Relaxed structures: P63/mmc Ru(0001) on Pnma Pd3B(010)

4 cells of Ru(0001) on 1 of Pd3B(010), with [1-100] along [001]; the film is strained by +3.8% and +1.4% in the plane and −1.1% along its normal. The learned potential PET-MAD placed the film on the substrate, for up to three pairs of terminations. DFT then relaxed up to 6 Å on each side of the interface, with the rest of the substrate held and the rest of the film rigid, and the same atoms of each slab alone.

The interface (B8Pd24Ru24), relaxed in r2SCAN+rVV10:
56
Lattice="4.8517 0 0 0 5.4737 0 0 0 40.32" pbc="T T F"
Pd 0.831 1.691 7.021
Pd 1.579 4.426 7.023
Pd 3.222 2.488 8.25
B 2.094 0.587 8.326
B 0.325 3.324 8.33
Pd 4.047 5.225 8.255
Pd 0.865 1.747 9.695
Pd 1.558 4.485 9.697
Pd 3.289 0.953 10.725
Pd 3.986 3.689 10.726
Pd 0.762 0.208 12.094
B 4.537 2.125 12.094
Pd 1.664 2.945 12.094
B 2.741 4.862 12.094
Pd 3.272 0.985 13.454
Pd 4.005 3.722 13.454
Pd 0.847 1.752 14.538
Pd 1.579 4.489 14.538
B 2.111 0.612 15.898
Pd 3.188 2.529 15.898
B 0.315 3.348 15.898
Pd 4.09 5.266 15.898
Pd 0.904 1.842 17.312
Pd 1.521 4.579 17.304
Pd 3.335 0.978 18.318
Pd 3.945 3.714 18.322
B 0.077 2.119 19.24
B 2.342 4.854 19.218
Pd 1.184 0.803 20.392
Pd 1.195 3.558 20.39
Pd 3.574 2.239 20.777
Pd 3.623 4.98 20.807
Ru 2.803 0.871 22.924
Ru 0.488 2.221 22.895
Ru 2.8 3.603 22.928
Ru 0.523 4.959 22.897
Ru 1.243 0.86 24.936
Ru 3.694 2.233 24.922
Ru 1.247 3.588 24.94
Ru 3.696 4.966 24.919
Ru 2.883 0.86 27.023
Ru 0.452 2.228 27.043
Ru 2.883 3.598 27.025
Ru 0.452 4.963 27.039
Ru 1.264 0.86 29.142
Ru 3.689 2.229 29.142
Ru 1.264 3.597 29.142
Ru 3.689 4.965 29.142
Ru 2.872 0.861 31.268
Ru 0.446 2.229 31.268
Ru 2.872 3.598 31.268
Ru 0.446 4.966 31.268
Ru 1.271 0.861 33.292
Ru 3.697 2.23 33.292
Ru 1.271 3.598 33.292
Ru 3.697 4.967 33.292

The strained slab of P63/mmc Ru(0001) alone (Ru24), relaxed in r2SCAN+rVV10:
24
Lattice="4.8517 0 0 0 5.4737 0 0 0 24" pbc="T T F"
Ru 2.846 0.848 6.841
Ru 0.42 2.217 6.841
Ru 2.846 3.585 6.841
Ru 0.42 4.953 6.841
Ru 1.245 0.848 8.838
Ru 3.671 2.216 8.838
Ru 1.245 3.585 8.838
Ru 3.671 4.953 8.838
Ru 2.857 0.848 10.94
Ru 0.431 2.216 10.94
Ru 2.857 3.585 10.94
Ru 0.431 4.953 10.94
Ru 1.247 0.848 13.043
Ru 3.673 2.217 13.043
Ru 1.247 3.585 13.043
Ru 3.673 4.953 13.043
Ru 2.855 0.849 15.169
Ru 0.429 2.217 15.169
Ru 2.855 3.586 15.169
Ru 0.429 4.954 15.169
Ru 1.255 0.849 17.193
Ru 3.68 2.218 17.193
Ru 1.255 3.586 17.193
Ru 3.68 4.955 17.193
